Relaxed structures from a DFT study of W on Ti's site in SrTiO3 (I4/mcm)

They can include metastable forms, forms that only their symmetry keeps from distorting, and reference structures, such as a clean host or a free molecule. Many lattices were held, and may come from another functional. Learned potentials proposed many of the starting structures, and made any amorphous part.

A supercell with the defect (78 O, 26 Sr, 25 Ti and 1 W atoms, charge +2), relaxed in r2SCAN:
130
Lattice="11.0356 -5.5178 0 8.2767 8.2767 3.913 -2.7588 2.759 11.7386" pbc="T T T"
O 8.253 -2.838 1.967
Sr 11.014 -2.708 1.991
Sr 2.787 -0.008 1.999
O 5.495 0.045 1.969
Sr 8.259 0.014 1.958
O 11.015 0.046 1.974
O 2.697 2.675 1.966
Sr 5.513 2.746 1.958
Ti 8.263 -2.76 3.876
O 6.836 -1.425 3.886
O 12.35 -1.423 3.899
O 4.074 -1.345 3.892
O 9.589 -1.343 3.882
Ti 5.513 -0.002 3.907
Ti 11.024 0.003 3.913
Ti 2.718 2.728 3.905
Ti 13.805 2.735 3.909
Ti 8.27 2.756 3.905
W 19.286 2.754 3.924
O 6.828 4.105 3.893
O 12.338 4.092 3.884
O 4.069 4.182 3.857
O 9.575 4.203 3.885
O 15.107 4.175 3.891
Ti 5.456 5.452 3.905
Ti 11.067 5.464 3.926
O 9.67 -4.108 3.956
O 1.385 1.334 3.971
O 6.912 1.341 3.965
O 12.437 1.332 3.981
O 4.152 1.416 3.958
O 9.678 1.429 3.959
O 15.209 1.43 3.966
O 6.951 6.867 4.001
O 9.654 6.976 3.978
O 8.258 8.357 5.842
Sr 11.027 -2.751 5.872
O 8.263 -2.699 5.89
O 5.499 -0.061 5.887
O 10.987 -0.066 5.893
Sr 2.754 -0.005 5.883
Sr 8.265 0.013 5.856
Sr 13.765 -0.011 5.879
Sr 5.503 2.739 5.874
Sr 11.023 2.744 5.882
O 2.747 2.81 5.877
O 8.255 2.803 5.883
O 13.768 2.817 5.888
Sr 16.482 2.751 5.909
O 5.478 5.458 5.874
Sr 8.256 5.459 5.91
O 11 5.464 5.875
Sr 13.774 5.517 5.88
Ti 8.27 -2.749 7.757
Ti 5.506 -0.007 7.814
Ti 11.024 0.001 7.826
O 4.08 1.338 7.81
O 9.593 1.339 7.815
O 15.111 1.344 7.804
O 1.313 1.407 7.785
O 6.838 1.404 7.807
O 12.35 1.407 7.806
Ti 2.749 2.754 7.813
Ti 8.261 2.756 7.82
Ti 13.772 2.762 7.825
Ti 5.494 5.511 7.814
Ti 11.016 5.52 7.826
O 6.838 6.936 7.767
O 9.584 6.866 7.777
O 6.906 -1.362 7.901
O 9.655 -1.427 7.923
O 4.143 4.103 7.882
O 9.659 4.103 7.877
O 15.182 4.1 7.897
O 1.384 4.164 7.872
O 6.902 4.168 7.867
O 12.417 4.173 7.876
Ti 8.248 8.262 7.905
Sr 8.257 0.049 9.746
Sr 0.028 2.762 9.749
O 8.234 -2.851 9.842
Sr 2.744 -0.003 9.768
O 5.498 0.038 9.806
O 11.018 0.045 9.811
O 2.72 2.694 9.796
O 8.239 2.702 9.799
O 13.752 2.698 9.804
Sr 5.496 2.768 9.766
Sr 11.016 2.77 9.772
Sr 2.751 5.523 9.767
Sr 8.254 5.499 9.792
Sr 13.768 5.52 9.767
O 5.503 5.571 9.79
O 10.995 5.574 9.793
O 8.235 8.208 9.789
Sr 5.49 8.264 9.781
O 6.837 -1.472 11.707
O 9.541 -1.359 11.688
Ti 5.45 0.052 11.72
Ti 11.058 0.056 11.737
Ti 2.714 2.78 11.729
Ti 8.254 2.757 11.733
Ti 13.8 2.784 11.731
O 1.284 4.076 11.724
O 6.817 4.078 11.72
O 12.342 4.093 11.718
O 4.054 4.177 11.705
O 9.584 4.166 11.714
O 15.109 4.176 11.711
Ti 5.498 5.511 11.725
Ti 11.009 5.517 11.729
O 6.824 9.613 11.725
O 1.384 1.331 11.794
O 6.916 1.307 11.801
O 12.426 1.329 11.825
O 4.154 1.413 11.79
O 9.663 1.399 11.789
O 4.144 6.931 11.785
O 6.904 6.852 11.795
O 9.655 6.93 11.8
O 12.416 6.857 11.789
Ti 8.255 8.275 11.777
Sr 11.005 2.766 13.688
O 13.793 2.837 13.718
O 5.484 5.465 13.707
Sr 8.26 5.497 13.688
O 11.004 5.457 13.713
Sr 13.726 5.519 13.655
Sr 5.497 8.22 13.664
O 8.237 8.346 13.713
